Relaxed point defects in MgHgSi2P4 (I-4)

Each is one defect in a periodic cell, named by the atoms that it adds and removes. Nearby atoms may have rearranged, and its site needn't be the most stable one. Unless it was free, the lattice is the bulk crystal's, which may come from another functional.

One interstitial O atom (Hg6Mg6OP24Si12, charge -2), loosely relaxed in r2SCAN:
49
Lattice="2.8372 -8.5116 -5.2141 2.8372 8.5116 -5.2141 8.5116 -2.8372 5.2141" pbc="T T T"
Hg 5.537 -2.851 -7.773
Hg 5.787 2.866 -7.583
P 7.277 1.072 -6.561
P 7.103 -4.481 -6.522
P 9.981 -1.184 -6.407
P 4.209 -1.121 -6.432
P 4.39 4.618 -6.393
Si 5.76 0.071 -5.276
Mg 2.907 2.916 -5.286
Si 5.673 -5.638 -5.231
Mg 2.828 -2.797 -5.157
Mg 8.54 -2.849 -5.231
Mg 14.116 -2.775 -5.186
Si 11.36 0.023 -5.15
Mg 8.472 2.829 -5.223
P 4.502 -4.23 -3.973
P 6.883 -1.419 -3.996
P 4.553 1.482 -3.983
P 6.876 -6.957 -3.939
P 10.202 -4.235 -3.912
P 10.201 1.487 -3.903
P 6.909 4.264 -3.855
P 4.274 7.104 -3.885
P 12.54 -1.365 -3.834
Si 5.951 -8.785 -2.932
Hg 2.811 0.083 -2.754
Si 5.694 -2.821 -2.706
Si 11.353 -2.807 -2.584
Hg 8.486 0.046 -2.614
Si 5.7 2.854 -2.6
Hg 8.521 -5.62 -2.541
Si 11.434 2.79 -2.52
Hg 8.606 5.611 -2.407
P 4.272 -1.64 -1.543
P 7.036 -3.959 -1.278
P 9.943 -1.637 -1.268
P 1.403 1.654 -1.278
P 9.966 -7.326 -1.244
P 7.002 1.613 -1.214
P 10.012 3.916 -1.181
Si 8.485 -2.807 0.007
Si 8.484 2.793 0.019
Mg 5.471 -0.158 0.087
Si 3.11 -2.459 0.259
O 4.064 -1.241 1.134
P 9.625 -4.265 1.283
P 7.329 -1.416 1.326
P 9.658 1.352 1.286
Si 8.502 -0.016 2.633

One interstitial O atom (Hg6Mg6OP24Si12), loosely relaxed in r2SCAN:
49
Lattice="2.8372 -8.5116 -5.2141 2.8372 8.5116 -5.2141 8.5116 -2.8372 5.2141" pbc="T T T"
Hg 5.633 -2.776 -7.911
P 7.111 -4.414 -6.6
P 4.244 -1.194 -6.481
P 7.193 1.135 -6.47
P 4.303 4.468 -6.502
P 10.21 -1.462 -6.253
Si 5.621 -5.536 -5.365
Si 5.684 -0.001 -5.234
Mg 8.476 -2.894 -5.14
Si 11.52 -0.088 -5.1
P 6.748 -6.962 -4.132
P 4.435 7.147 -4.059
P 4.478 -4.178 -3.982
P 4.53 1.453 -3.964
P 10.218 -4.265 -3.924
P 6.842 -1.42 -3.932
P 10.262 1.385 -3.946
P 6.886 4.27 -3.932
P 12.668 -1.48 -3.801
Si 5.541 -8.354 -2.885
Hg 8.446 -5.7 -2.666
Hg 2.839 0.017 -2.668
Si 11.378 -2.857 -2.586
Si 5.661 -2.814 -2.622
Hg 8.532 0.016 -2.631
Si 5.689 2.869 -2.638
Hg 8.688 5.534 -2.563
Hg 2.987 -5.655 -2.531
O 6.942 -8.959 -2.252
P 1.381 1.707 -1.36
P 9.915 -7.362 -1.322
P 7.057 -4.011 -1.317
P 9.958 -1.675 -1.294
P 4.272 -1.639 -1.304
P 7.056 1.668 -1.307
P 10.033 3.883 -1.272
Mg 5.732 -5.685 0.028
Mg 11.292 -5.67 -0.038
Si 2.863 -2.817 -0.018
Si 8.491 -2.835 -0.034
Mg 5.626 0.036 0.009
Mg 11.358 -0.003 -0.02
Si 8.509 2.809 -0.024
P 7.305 -1.404 1.238
P 9.665 1.383 1.248
P 9.661 -4.265 1.268
Si 8.581 -5.734 2.597
Si 8.479 0.003 2.559
Mg 8.473 -2.81 5.093

One interstitial O atom (Hg6Mg6OP24Si12, charge -1, atomic moments summing to 0.5 μB), loosely relaxed in r2SCAN:
49
Lattice="2.8372 -8.5116 -5.2141 2.8372 8.5116 -5.2141 8.5116 -2.8372 5.2141" pbc="T T T"
Hg 5.817 -2.788 -7.778
P 7.159 -4.533 -6.476
P 4.25 -1.19 -6.504
P 9.922 -1.17 -6.505
P 7.12 1.178 -6.479
P 4.298 4.563 -6.534
Mg 2.909 2.825 -5.334
Si 5.64 -5.669 -5.235
Mg 8.564 -2.874 -5.209
Mg 2.861 -2.822 -5.168
Si 5.675 -0.009 -5.23
Mg 8.482 2.829 -5.139
P 6.837 -1.483 -3.981
P 4.476 1.42 -3.991
P 6.796 4.3 -3.966
P 4.502 7.184 -3.961
P 6.828 -7.066 -3.914
P 10.141 -4.295 -3.868
P 4.526 -4.211 -3.909
P 12.504 -1.456 -3.925
P 10.208 1.438 -3.923
Hg 2.85 -5.685 -2.653
Hg 8.535 -0.074 -2.704
Si 5.632 2.86 -2.713
Si 5.686 -8.481 -2.61
Si 11.341 -2.881 -2.615
Si 5.655 -2.781 -2.568
Si 11.329 2.876 -2.566
Hg 2.754 0.134 -2.509
Hg 8.517 5.546 -2.507
Hg 8.412 -5.632 -2.432
P 7.057 1.666 -1.556
P 9.946 -1.693 -1.297
P 4.324 -1.512 -1.253
P 1.285 1.804 -1.312
P 9.945 -7.294 -1.203
P 6.99 -3.965 -1.199
P 9.88 3.86 -1.167
Si 8.522 -8.506 0.007
Si 8.535 -2.877 0.014
Si 2.864 -2.73 -0.041
Mg 5.857 0.178 0.097
Si 8.244 2.449 0.234
O 7.314 1.202 1.1
P 9.705 -4.274 1.318
P 7.337 -1.573 1.342
P 9.96 1.415 1.296
Si 8.268 0.287 2.271
Mg 8.463 -2.829 5.106
